Relaxed structures: LaMn2SiN

A uniaxial stress strained LaMn2SiN along [100]. Positive strain is tensile. Indices refer to the conventional cell of the ordered crystal (Cmcm). The atoms and the rest of the lattice relaxed, so that the only stress is the imposed one.

LaMn2SiN (Cmcm), spin-polarized, relaxed in r2SCAN (VASP):
{"group": "Cmcm", "cell": {"a": 3.874, "b": 11.398, "c": 7.27}, "sites": [["La", "4c", 0, 0.4567, 0.75], ["Mn", "8f", 0, 0.1649, 0.5574], ["N", "4a", 0, 0, 0], ["Si", "4c", 0, 0.2689, 0.25]]}

LaMn2SiN (Cmcm), spin-polarized, relaxed in PBEsol (GPAW):
{"group": "Cmcm", "cell": {"a": 3.821, "b": 10.796, "c": 6.981}, "sites": [["La", "4c", 0, 0.4532, 0.25], ["Mn", "8f", 0, 0.1655, 0.0602], ["N", "4a", 0, 0, 0], ["Si", "4c", 0, 0.27, 0.75]]}

LaMn2SiN (Cmcm), -1.5% uniaxial strain along [100], spin-polarized, relaxed in r2SCAN (VASP):
{"group": "Cmcm", "cell": {"a": 3.815, "b": 11.428, "c": 7.311}, "sites": [["La", "4c", 0, 0.4575, 0.75], ["Mn", "8f", 0, 0.1649, 0.5562], ["N", "4a", 0, 0, 0], ["Si", "4c", 0, 0.2684, 0.25]]}

LaMn2SiN (Cmcm), -1.5% uniaxial strain along [100], spin-polarized, relaxed in PBEsol (GPAW):
{"group": "Cmcm", "cell": {"a": 3.762, "b": 10.825, "c": 7.051}, "sites": [["La", "4c", 0, 0.4542, 0.25], ["Mn", "8f", 0, 0.1657, 0.0583], ["N", "4a", 0, 0, 0], ["Si", "4c", 0, 0.2697, 0.75]]}

LaMn2SiN (Cmcm), -0.75% uniaxial strain along [100], spin-polarized, relaxed in r2SCAN (VASP):
{"group": "Cmcm", "cell": {"a": 3.844, "b": 11.414, "c": 7.29}, "sites": [["La", "4c", 0, 0.4571, 0.75], ["Mn", "8f", 0, 0.1649, 0.5567], ["N", "4a", 0, 0, 0], ["Si", "4c", 0, 0.2686, 0.25]]}

LaMn2SiN (Cmcm), -0.75% uniaxial strain along [100], spin-polarized, relaxed in PBEsol (GPAW):
{"group": "Cmcm", "cell": {"a": 3.791, "b": 10.811, "c": 7.018}, "sites": [["La", "4c", 0, 0.4538, 0.25], ["Mn", "8f", 0, 0.1656, 0.0592], ["N", "4a", 0, 0, 0], ["Si", "4c", 0, 0.2698, 0.75]]}

LaMn2SiN (Cmcm), +0.75% uniaxial strain along [100], spin-polarized, relaxed in r2SCAN (VASP):
{"group": "Cmcm", "cell": {"a": 3.903, "b": 11.385, "c": 7.25}, "sites": [["La", "4c", 0, 0.4564, 0.75], ["Mn", "8f", 0, 0.1648, 0.5577], ["N", "4a", 0, 0, 0], ["Si", "4c", 0, 0.2691, 0.25]]}

LaMn2SiN (Cmcm), +0.75% uniaxial strain along [100], spin-polarized, relaxed in PBEsol (GPAW):
{"group": "Cmcm", "cell": {"a": 3.848, "b": 10.782, "c": 6.948}, "sites": [["La", "4c", 0, 0.4527, 0.75], ["Mn", "8f", 0, 0.1654, 0.5611], ["N", "4a", 0, 0, 0], ["Si", "4c", 0, 0.2701, 0.25]]}

LaMn2SiN (Cmcm), +1.5% uniaxial strain along [100], spin-polarized, relaxed in r2SCAN (VASP):
{"group": "Cmcm", "cell": {"a": 3.932, "b": 11.371, "c": 7.23}, "sites": [["La", "4c", 0, 0.456, 0.75], ["Mn", "8f", 0, 0.1648, 0.5581], ["N", "4a", 0, 0, 0], ["Si", "4c", 0, 0.2694, 0.25]]}

LaMn2SiN (Cmcm), +1.5% uniaxial strain along [100], spin-polarized, relaxed in PBEsol (GPAW):
{"group": "Cmcm", "cell": {"a": 3.877, "b": 10.768, "c": 6.911}, "sites": [["La", "4c", 0, 0.4521, 0.25], ["Mn", "8f", 0, 0.1652, 0.0622], ["N", "4a", 0, 0, 0], ["Si", "4c", 0, 0.2702, 0.75]]}

LaMn2SiN (Cmcm), +1.5% uniaxial strain along [100], other dimensions held, spin-polarized, relaxed in r2SCAN (VASP):
{"group": "Cmcm", "cell": {"a": 3.932, "b": 11.398, "c": 7.27}, "sites": [["La", "4c", 0, 0.4563, 0.25], ["Mn", "8f", 0, 0.1647, 0.0579], ["N", "4a", 0, 0, 0], ["Si", "4c", 0, 0.2692, 0.75]]}

LaMn2SiN (Cmcm), +1.5% uniaxial strain along [100], other dimensions held, spin-polarized, relaxed in PBEsol (GPAW):
{"group": "Cmcm", "cell": {"a": 3.877, "b": 10.797, "c": 6.984}, "sites": [["La", "4c", 0, 0.4528, 0.75], ["Mn", "8f", 0, 0.1654, 0.561], ["N", "4a", 0, 0, 0], ["Si", "4c", 0, 0.27, 0.25]]}
